Relaxed structures from a DFT study of C2 adsorbed on Si-terminated NbSi2(10-12)

They can include metastable forms and reference structures, such as a clean host or a free molecule. Learned potentials proposed many of the starting structures, and made any amorphous part.

A slab (C2Nb27Si60), relaxed in rev-vdW-DF2 with the first 45 atoms held:
89
Lattice="14.3393 0 0 -4.658 10.7008 0 0 0 20" pbc="T T F"
Si 10.837 1.617 6
Si 6.56 2.243 6.037
Si -0.275 5.184 6
Si 9.787 5.81 6.037
Si 2.952 8.751 6
Si -1.325 9.377 6.037
Si 13.782 0.504 6.487
Si 2.67 4.071 6.487
Si 5.897 7.638 6.487
Nb 8.364 0.541 6.881
Si 4.105 1.081 6.863
Nb 11.592 4.108 6.881
Si 7.332 4.648 6.863
Nb 0.479 7.674 6.881
Si 10.559 8.215 6.863
Nb 0.284 2.986 7.313
Nb 3.511 6.553 7.313
Nb 6.738 10.12 7.313
Nb 1.702 0.082 7.744
Nb 4.929 3.648 7.744
Nb 8.156 7.215 7.744
Si 9.119 3.031 7.763
Si -1.993 6.598 7.763
Si 1.234 10.165 7.763
Si 12.238 1.901 8.138
Si 1.126 5.468 8.138
Si 4.353 9.035 8.138
Si 6.803 2.023 8.588
Si 2.526 2.649 8.626
Si 10.03 5.59 8.588
Si 5.753 6.216 8.626
Si -1.082 9.157 8.588
Si 8.981 9.783 8.626
Si 9.748 0.911 9.076
Si -1.364 4.478 9.076
Si 1.863 8.045 9.076
Nb 4.331 0.947 9.47
Si 0.071 1.487 9.451
Nb 7.558 4.514 9.47
Si 3.298 5.054 9.451
Nb 10.785 8.081 9.47
Si 6.525 8.621 9.451
Nb 10.589 3.393 9.901
Nb -0.523 6.96 9.901
Nb 2.704 10.526 9.901
Nb 11.993 0.489 10.305
Si 5.099 3.427 10.324
Nb 0.894 4.054 10.326
Si 8.316 6.989 10.323
Nb 4.126 7.633 10.311
Si -2.785 10.569 10.34
Si 8.223 2.295 10.713
Si 11.449 5.863 10.73
Si 0.354 9.409 10.709
Si 2.789 2.48 11.152
Si 12.815 3.074 11.241
Si 5.97 5.998 11.239
Si 1.713 6.62 11.169
Si 9.178 9.562 11.248
Si 4.951 10.199 11.163
Si 5.664 1.298 11.723
Si 8.97 4.878 11.719
Si -2.201 8.518 11.753
Nb 0.289 1.362 11.934
Nb 3.556 4.975 12.035
Nb 6.753 8.519 12.052
Si 10.434 1.886 12.174
Si -0.665 5.461 12.244
Si 2.566 9.069 12.224
Nb 6.609 3.763 12.409
Nb 9.808 7.322 12.408
Nb 3.156 0.357 12.594
Nb 7.923 0.887 12.863
Nb 11.243 4.415 12.901
Si 4.393 7.465 12.934
Nb 0.072 8.043 12.885
Si 12.262 0.337 12.961
Si 1.281 4.099 12.997
Si 4.267 2.734 13.196
Si 7.429 6.199 13.195
Si -3.82 9.725 13.321
Si 8.944 3.27 13.616
Si 2.048 6.582 13.597
Si -2.18 6.845 13.621
Si 5.043 9.899 13.58
Si 0.977 10.441 13.642
C 1.683 1.492 13.672
Si 13.098 2.582 13.788
C 0.733 2.479 13.884

A slab (C2Nb27Si60), relaxed in rev-vdW-DF2 with the first 45 atoms held:
89
Lattice="14.3393 0 0 -4.658 10.7008 0 0 0 20" pbc="T T F"
Si 10.837 1.617 6
Si 6.56 2.243 6.037
Si -0.275 5.184 6
Si 9.787 5.81 6.037
Si 2.952 8.751 6
Si -1.325 9.377 6.037
Si 13.782 0.504 6.487
Si 2.67 4.071 6.487
Si 5.897 7.638 6.487
Nb 8.364 0.541 6.881
Si 4.105 1.081 6.863
Nb 11.592 4.108 6.881
Si 7.332 4.648 6.863
Nb 0.479 7.674 6.881
Si 10.559 8.215 6.863
Nb 0.284 2.986 7.313
Nb 3.511 6.553 7.313
Nb 6.738 10.12 7.313
Nb 1.702 0.082 7.744
Nb 4.929 3.648 7.744
Nb 8.156 7.215 7.744
Si 9.119 3.031 7.763
Si -1.993 6.598 7.763
Si 1.234 10.165 7.763
Si 12.238 1.901 8.138
Si 1.126 5.468 8.138
Si 4.353 9.035 8.138
Si 6.803 2.023 8.588
Si 2.526 2.649 8.626
Si 10.03 5.59 8.588
Si 5.753 6.216 8.626
Si -1.082 9.157 8.588
Si 8.981 9.783 8.626
Si 9.748 0.911 9.076
Si -1.364 4.478 9.076
Si 1.863 8.045 9.076
Nb 4.331 0.947 9.47
Si 0.071 1.487 9.451
Nb 7.558 4.514 9.47
Si 3.298 5.054 9.451
Nb 10.785 8.081 9.47
Si 6.525 8.621 9.451
Nb 10.589 3.393 9.901
Nb -0.523 6.96 9.901
Nb 2.704 10.526 9.901
Nb 12.002 0.498 10.316
Si 5.078 3.437 10.338
Nb 0.9 4.061 10.348
Si 8.308 6.988 10.32
Nb 4.123 7.63 10.311
Si -2.804 10.56 10.318
Si 8.228 2.304 10.704
Si 11.437 5.869 10.712
Si 0.333 9.431 10.7
Si 12.815 3.062 11.189
Si 1.708 6.616 11.202
Si 9.165 9.552 11.244
Si 4.953 10.197 11.172
Si 2.739 2.418 11.265
Si 5.946 5.979 11.25
Si 5.757 1.279 11.622
Si 8.933 4.902 11.716
Si -2.191 8.462 11.719
Nb 0.292 1.369 12.019
Nb 3.516 4.942 12.033
Nb 6.744 8.498 12.056
Si 10.441 1.901 12.2
Si -0.725 5.567 12.2
Si 2.564 9.093 12.191
Nb 3.35 0.193 12.402
Nb 6.607 3.746 12.409
Nb 9.793 7.34 12.413
Nb 7.956 0.908 12.87
Nb 11.188 4.456 12.868
Nb 0.081 8.055 12.853
Si 12.271 0.216 12.953
Si 0.713 3.789 13.013
Si 4.321 7.454 12.951
Si 7.396 6.178 13.229
Si -3.706 9.778 13.202
Si 4.336 2.594 13.348
Si 12.748 2.544 13.609
Si 8.925 3.316 13.61
Si -2.221 6.912 13.644
Si 4.982 9.833 13.583
Si 1.006 10.472 13.621
Si 2.013 6.555 13.703
C 3.167 3.798 13.974
C 2.155 4.668 13.964

A slab (C2Nb27Si60), relaxed in rev-vdW-DF2 with the first 45 atoms held:
89
Lattice="14.3393 0 0 -4.658 10.7008 0 0 0 20" pbc="T T F"
Si 10.837 1.617 6
Si 6.56 2.243 6.037
Si -0.275 5.184 6
Si 9.787 5.81 6.037
Si 2.952 8.751 6
Si -1.325 9.377 6.037
Si 13.782 0.504 6.487
Si 2.67 4.071 6.487
Si 5.897 7.638 6.487
Nb 8.364 0.541 6.881
Si 4.105 1.081 6.863
Nb 11.592 4.108 6.881
Si 7.332 4.648 6.863
Nb 0.479 7.674 6.881
Si 10.559 8.215 6.863
Nb 0.284 2.986 7.313
Nb 3.511 6.553 7.313
Nb 6.738 10.12 7.313
Nb 1.702 0.082 7.744
Nb 4.929 3.648 7.744
Nb 8.156 7.215 7.744
Si 9.119 3.031 7.763
Si -1.993 6.598 7.763
Si 1.234 10.165 7.763
Si 12.238 1.901 8.138
Si 1.126 5.468 8.138
Si 4.353 9.035 8.138
Si 6.803 2.023 8.588
Si 2.526 2.649 8.626
Si 10.03 5.59 8.588
Si 5.753 6.216 8.626
Si -1.082 9.157 8.588
Si 8.981 9.783 8.626
Si 9.748 0.911 9.076
Si -1.364 4.478 9.076
Si 1.863 8.045 9.076
Nb 4.331 0.947 9.47
Si 0.071 1.487 9.451
Nb 7.558 4.514 9.47
Si 3.298 5.054 9.451
Nb 10.785 8.081 9.47
Si 6.525 8.621 9.451
Nb 10.589 3.393 9.901
Nb -0.523 6.96 9.901
Nb 2.704 10.526 9.901
Nb 12.006 0.482 10.318
Si 5.081 3.425 10.332
Nb 0.894 4.057 10.312
Si 8.312 6.991 10.309
Nb 4.117 7.624 10.299
Si -2.775 10.568 10.336
Si 8.22 2.299 10.71
Si 11.476 5.853 10.689
Si 0.328 9.439 10.716
Si 9.257 9.597 11.113
Si 12.83 3.06 11.191
Si 1.721 6.632 11.178
Si 4.955 10.17 11.161
Si 2.732 2.431 11.259
Si 5.958 6.021 11.269
Si 5.693 1.328 11.716
Si 8.941 4.878 11.694
Si -2.205 8.474 11.751
Nb 0.29 1.376 12.035
Nb 3.54 4.954 12.046
Nb 6.827 8.524 12.093
Si 10.448 1.908 12.192
Si -0.651 5.469 12.211
Si 2.575 9.035 12.208
Nb 3.362 0.209 12.439
Nb 6.575 3.767 12.444
Nb 9.785 7.335 12.366
Si 12.262 0.269 12.941
Nb 7.971 0.883 12.858
Si 1.161 3.783 12.949
Nb 11.19 4.447 12.857
Si 4.381 7.399 12.924
Nb 0.064 8.023 12.864
Si 4.168 2.627 13.238
Si 7.404 6.085 13.347
Si -4.022 9.798 13.315
Si 12.811 2.611 13.605
Si 8.924 3.28 13.612
Si 1.683 6.166 13.571
Si -2.201 6.828 13.596
Si 5.021 9.832 13.583
Si 1.043 10.424 13.605
C 8.723 8.83 13.81
C 8.08 7.66 13.884

A slab (C2Nb27Si60), relaxed in rev-vdW-DF2 with the first 45 atoms held:
89
Lattice="14.3393 0 0 -4.658 10.7008 0 0 0 20" pbc="T T F"
Si 10.837 1.617 6
Si 6.56 2.243 6.037
Si -0.275 5.184 6
Si 9.787 5.81 6.037
Si 2.952 8.751 6
Si -1.325 9.377 6.037
Si 13.782 0.504 6.487
Si 2.67 4.071 6.487
Si 5.897 7.638 6.487
Nb 8.364 0.541 6.881
Si 4.105 1.081 6.863
Nb 11.592 4.108 6.881
Si 7.332 4.648 6.863
Nb 0.479 7.674 6.881
Si 10.559 8.215 6.863
Nb 0.284 2.986 7.313
Nb 3.511 6.553 7.313
Nb 6.738 10.12 7.313
Nb 1.702 0.082 7.744
Nb 4.929 3.648 7.744
Nb 8.156 7.215 7.744
Si 9.119 3.031 7.763
Si -1.993 6.598 7.763
Si 1.234 10.165 7.763
Si 12.238 1.901 8.138
Si 1.126 5.468 8.138
Si 4.353 9.035 8.138
Si 6.803 2.023 8.588
Si 2.526 2.649 8.626
Si 10.03 5.59 8.588
Si 5.753 6.216 8.626
Si -1.082 9.157 8.588
Si 8.981 9.783 8.626
Si 9.748 0.911 9.076
Si -1.364 4.478 9.076
Si 1.863 8.045 9.076
Nb 4.331 0.947 9.47
Si 0.071 1.487 9.451
Nb 7.558 4.514 9.47
Si 3.298 5.054 9.451
Nb 10.785 8.081 9.47
Si 6.525 8.621 9.451
Nb 10.589 3.393 9.901
Nb -0.523 6.96 9.901
Nb 2.704 10.526 9.901
Nb 12.002 0.491 10.299
Si 5.11 3.434 10.336
Nb 0.894 4.049 10.317
Si 8.308 6.992 10.332
Nb 4.121 7.624 10.312
Si -2.8 10.558 10.309
Si 8.213 2.305 10.716
Si 11.447 5.866 10.71
Si 0.364 9.42 10.689
Si 2.803 2.463 11.112
Si 12.84 3.037 11.161
Si 1.717 6.627 11.19
Si 4.948 10.199 11.178
Si 5.958 5.997 11.259
Si 9.184 9.588 11.269
Si 8.92 4.894 11.716
Si -2.172 8.445 11.694
Si 5.68 1.34 11.751
Nb 3.515 4.942 12.036
Nb 6.766 8.52 12.046
Nb 0.372 1.39 12.094
Si 10.46 1.901 12.208
Si -0.665 5.476 12.192
Si 2.577 9.036 12.211
Nb 3.33 0.2 12.366
Nb 6.589 3.776 12.439
Nb 9.802 7.334 12.444
Si 12.266 0.265 12.924
Nb 7.95 0.889 12.864
Si 1.148 3.837 12.94
Nb 11.198 4.45 12.858
Si 4.388 7.351 12.948
Nb 0.078 8.015 12.857
Si 7.394 6.194 13.238
Si 3.86 2.664 13.316
Si -3.709 9.651 13.348
Si 12.907 2.698 13.583
Si 8.929 3.291 13.605
Si 1.701 6.181 13.604
Si -2.188 6.847 13.613
Si 4.911 9.734 13.571
Si 1.026 10.396 13.596
C 2.269 1.695 13.809
C 1.625 0.526 13.884
